Relaxed structures from a DFT study of gaseous WF5(NEtMe); name: (ethylmethylamido)pentafluorotungsten

They can include metastable forms and fragments. An ion may have rearranged or come apart. Learned potentials proposed many of the starting structures.

The neutral form of WF5(NEtMe) (3 C, 5 F, 8 H, 1 N and 1 W atoms, singlet), relaxed in ωB97X-D3(BJ):
18
pbc="F F F"
W -0.876 -1.463 0.816
F -1.642 -0.279 2.027
F 0.751 -1.439 1.713
F -2.521 -1.552 -0.038
F -1.43 -2.865 1.94
F -0.133 -2.716 -0.334
C 1.865 1.146 -0.092
C 1.036 0.097 -0.826
N -0.329 -0.009 -0.292
C -1.194 1.131 -0.579
H 1.917 0.911 0.982
H 2.89 1.157 -0.493
H 1.446 2.156 -0.212
H 0.957 0.334 -1.901
H 1.516 -0.888 -0.748
H -2.245 0.86 -0.42
H -0.948 1.977 0.083
H -1.061 1.443 -1.627

The cation of WF5(NEtMe) (3 C, 5 F, 8 H, 1 N and 1 W atoms, charge +1, doublet), relaxed in ωB97X-D3(BJ):
18
pbc="F F F"
W 0.242 1.728 1.092
F -0.231 0.62 2.458
F -1.48 1.712 0.503
F 0.121 3.257 2.044
F 0.734 2.51 -0.475
F 1.994 1.411 1.472
C -1.55 -1.134 -1.072
C -0.269 -0.303 -1.289
N 0.418 -0.105 -0.028
C 1.25 -1.184 0.44
H -2.252 -0.617 -0.404
H -1.322 -2.128 -0.661
H -2.034 -1.267 -2.05
H -0.518 0.675 -1.722
H 0.416 -0.837 -1.969
H 2.294 -0.946 0.151
H 1.221 -1.255 1.537
H 0.967 -2.137 -0.028

The anion of WF5(NEtMe) (3 C, 5 F, 8 H, 1 N and 1 W atoms, charge -1, doublet), relaxed in ωB97X-D3(BJ):
18
pbc="F F F"
W -0.66 1.29 1.232
F -2.026 -0.057 1.277
F -1.621 2.27 -0.096
F -1.651 2.272 2.609
F 0.663 2.673 1.241
F 0.24 0.352 2.632
C -0.481 -1.901 -0.993
C -0.332 -0.395 -1.227
N 0.327 0.293 -0.13
C 1.758 0.089 -0.069
H -1.052 -2.073 -0.068
H 0.499 -2.395 -0.895
H -1.017 -2.377 -1.833
H -1.33 0.052 -1.36
H 0.228 -0.212 -2.168
H 2.233 0.305 -1.047
H 2.197 0.762 0.68
H 2.023 -0.948 0.215

The neutral form of WF4(NEtMe) (3 C, 4 F, 8 H, 1 N and 1 W atoms, doublet), relaxed in ωB97X-D3(BJ):
17
pbc="F F F"
W -0.285 0.073 1.951
F -0.258 -1.495 2.939
F -0.745 1.864 2.09
F -2.086 -0.305 1.451
F 1.445 0.498 2.628
C -1.058 0.577 -1.648
C -0.536 -0.648 -0.907
N 0.352 -0.275 0.217
C 1.754 -0.128 -0.193
H -1.68 1.192 -0.98
H -1.677 0.269 -2.505
H -0.236 1.201 -2.031
H -1.373 -1.24 -0.517
H 0.045 -1.3 -1.58
H 2.366 0.231 0.641
H 2.143 -1.103 -0.532
H 1.827 0.588 -1.026

The cation of WF4(NEtMe) (3 C, 4 F, 8 H, 1 N and 1 W atoms, charge +1, singlet), relaxed in ωB97X-D3(BJ):
17
pbc="F F F"
W -0.287 -0.378 1.874
F 0.742 -1.696 2.609
F -1.553 0.939 1.907
F -1.695 -1.536 1.925
F 0.829 0.772 2.744
C -0.756 1.144 -1.582
C -0.761 -0.239 -0.953
N 0.26 -0.351 0.141
C 1.69 -0.393 -0.233
H -0.981 1.923 -0.837
H -1.54 1.178 -2.354
H 0.201 1.374 -2.071
H -1.745 -0.478 -0.521
H -0.515 -1.04 -1.668
H 2.318 -0.506 0.661
H 1.844 -1.256 -0.898
H 1.95 0.543 -0.745

The anion of WF4(NEtMe) (3 C, 4 F, 8 H, 1 N and 1 W atoms, charge -1, triplet), relaxed in ωB97X-D3(BJ):
17
pbc="F F F"
W -0.273 0.044 1.985
F -0.298 -1.471 3.169
F -0.821 1.839 2.399
F -2.179 -0.363 1.47
F 1.576 0.486 2.655
C -1.014 0.555 -1.735
C -0.54 -0.648 -0.918
N 0.353 -0.275 0.178
C 1.734 -0.092 -0.244
H -1.589 1.233 -1.086
H -1.665 0.236 -2.568
H -0.168 1.119 -2.162
H -1.416 -1.156 -0.495
H -0.016 -1.371 -1.577
H 2.345 0.205 0.619
H 2.145 -1.031 -0.666
H 1.826 0.689 -1.024
